Relaxed structures: LiAgAl2Se4

In LiAgAl2Se4, one Al atom in 8 (site 2 of 2) was replaced by Sn or Pb. All runs used one cell of 32 atoms, in which the atoms and the lattice relaxed.

Sn substituting for Al (site 2 of 2) in LiAgAl2Se4 (I-4), 1 in 8, spin-polarized, relaxed in r2SCAN (our DFT code):
{"group": "I-4", "cell": {"a": 8.436, "c": 22.087}, "sites": [["Ag", "4e", 0, 0, 0.2525], ["Ag", "4f", 0, 0.5, 0.507], ["Al", "2a", 0, 0, 0], ["Al", "2b", 0, 0, 0.5], ["Al", "2c", 0, 0.5, 0.25], ["Al", "8g", 0.2397, 0.7462, 0.1219], ["Li", "8g", 0.2432, 0.749, 0.3783], ["Se", "8g", 0.0075, 0.7623, 0.0598], ["Se", "8g", 0.0107, 0.2444, 0.8233], ["Se", "8g", 0.0141, 0.2707, 0.3146], ["Se", "8g", 0.017, 0.7736, 0.5655], ["Sn", "2d", 0, 0.5, 0.75]]}

Sn substituting for Al (site 2 of 2) in LiAgAl2Se4 (I-4), 1 in 8, spin-polarized, relaxed in PBEsol (our DFT code) (doubtful):
{"group": "I-4", "cell": {"a": 8.352, "c": 22.064}, "sites": [["Ag", "4e", 0, 0, 0.2542], ["Ag", "4f", 0, 0.5, 0.5066], ["Al", "2a", 0, 0, 0], ["Al", "2b", 0, 0, 0.5], ["Al", "2c", 0, 0.5, 0.25], ["Al", "8g", 0.239, 0.7464, 0.1221], ["Li", "8g", 0.2451, 0.7495, 0.3779], ["Se", "8g", 0.0047, 0.7592, 0.0597], ["Se", "8g", 0.0096, 0.2394, 0.8214], ["Se", "8g", 0.011, 0.2684, 0.3148], ["Se", "8g", 0.0149, 0.7702, 0.5656], ["Sn", "2d", 0, 0.5, 0.75]]}

Sn substituting for Al (site 2 of 2) in LiAgAl2Se4 (I-4), 1 in 8, spin-polarized, relaxed in BEEF-vdW (VASP):
{"group": "I-4", "cell": {"a": 8.534, "c": 22.409}, "sites": [["Ag", "4e", 0, 0, 0.2523], ["Ag", "4f", 0, 0.5, 0.5071], ["Al", "2a", 0, 0, 0], ["Al", "2b", 0, 0, 0.5], ["Al", "2c", 0, 0.5, 0.25], ["Al", "8g", 0.2391, 0.7463, 0.1217], ["Li", "8g", 0.2416, 0.7496, 0.3785], ["Se", "8g", 0.0056, 0.7634, 0.0604], ["Se", "8g", 0.0094, 0.2449, 0.8242], ["Se", "8g", 0.0131, 0.2721, 0.3153], ["Se", "8g", 0.0162, 0.775, 0.5661], ["Sn", "2d", 0, 0.5, 0.75]]}

Pb substituting for Al (site 2 of 2) in LiAgAl2Se4 (I-4), 1 in 8, relaxed in r2SCAN (our DFT code):
{"group": "I-4", "cell": {"a": 8.442, "c": 22.179}, "sites": [["Ag", "4e", 0, 0, 0.2544], ["Ag", "4f", 0, 0.5, 0.5089], ["Al", "2a", 0, 0, 0], ["Al", "2b", 0, 0, 0.5], ["Al", "2c", 0, 0.5, 0.25], ["Al", "8g", 0.2371, 0.7452, 0.1214], ["Li", "8g", 0.2437, 0.7482, 0.379], ["Pb", "2d", 0, 0.5, 0.75], ["Se", "8g", 0.0069, 0.7604, 0.0585], ["Se", "8g", 0.0116, 0.2357, 0.8245], ["Se", "8g", 0.0135, 0.2719, 0.315], ["Se", "8g", 0.0181, 0.7747, 0.5659]]}

Pb substituting for Al (site 2 of 2) in LiAgAl2Se4 (I-4), 1 in 8, relaxed in PBEsol (our DFT code):
{"group": "I-4", "cell": {"a": 8.356, "c": 22.15}, "sites": [["Ag", "4e", 0, 0, 0.2545], ["Ag", "4f", 0, 0.5, 0.5084], ["Al", "2a", 0, 0, 0], ["Al", "2b", 0, 0, 0.5], ["Al", "2c", 0, 0.5, 0.25], ["Al", "8g", 0.237, 0.7456, 0.1216], ["Li", "8g", 0.2439, 0.7487, 0.3787], ["Pb", "2d", 0, 0.5, 0.75], ["Se", "8g", 0.0044, 0.7574, 0.0585], ["Se", "8g", 0.0091, 0.2325, 0.8237], ["Se", "8g", 0.0112, 0.2686, 0.3148], ["Se", "8g", 0.0158, 0.7714, 0.5659]]}

Pb substituting for Al (site 2 of 2) in LiAgAl2Se4 (I-4), 1 in 8, relaxed in BEEF-vdW (VASP):
{"group": "I-4", "cell": {"a": 8.538, "c": 22.514}, "sites": [["Ag", "4e", 0, 0, 0.2536], ["Ag", "4f", 0, 0.5, 0.5089], ["Al", "2a", 0, 0, 0], ["Al", "2b", 0, 0, 0.5], ["Al", "2c", 0, 0.5, 0.25], ["Al", "8g", 0.2364, 0.7456, 0.1211], ["Li", "8g", 0.2414, 0.7492, 0.3788], ["Pb", "2d", 0, 0.5, 0.75], ["Se", "8g", 0.0046, 0.7615, 0.0592], ["Se", "8g", 0.0098, 0.2368, 0.8259], ["Se", "8g", 0.0131, 0.2729, 0.3155], ["Se", "8g", 0.0173, 0.776, 0.5665]]}
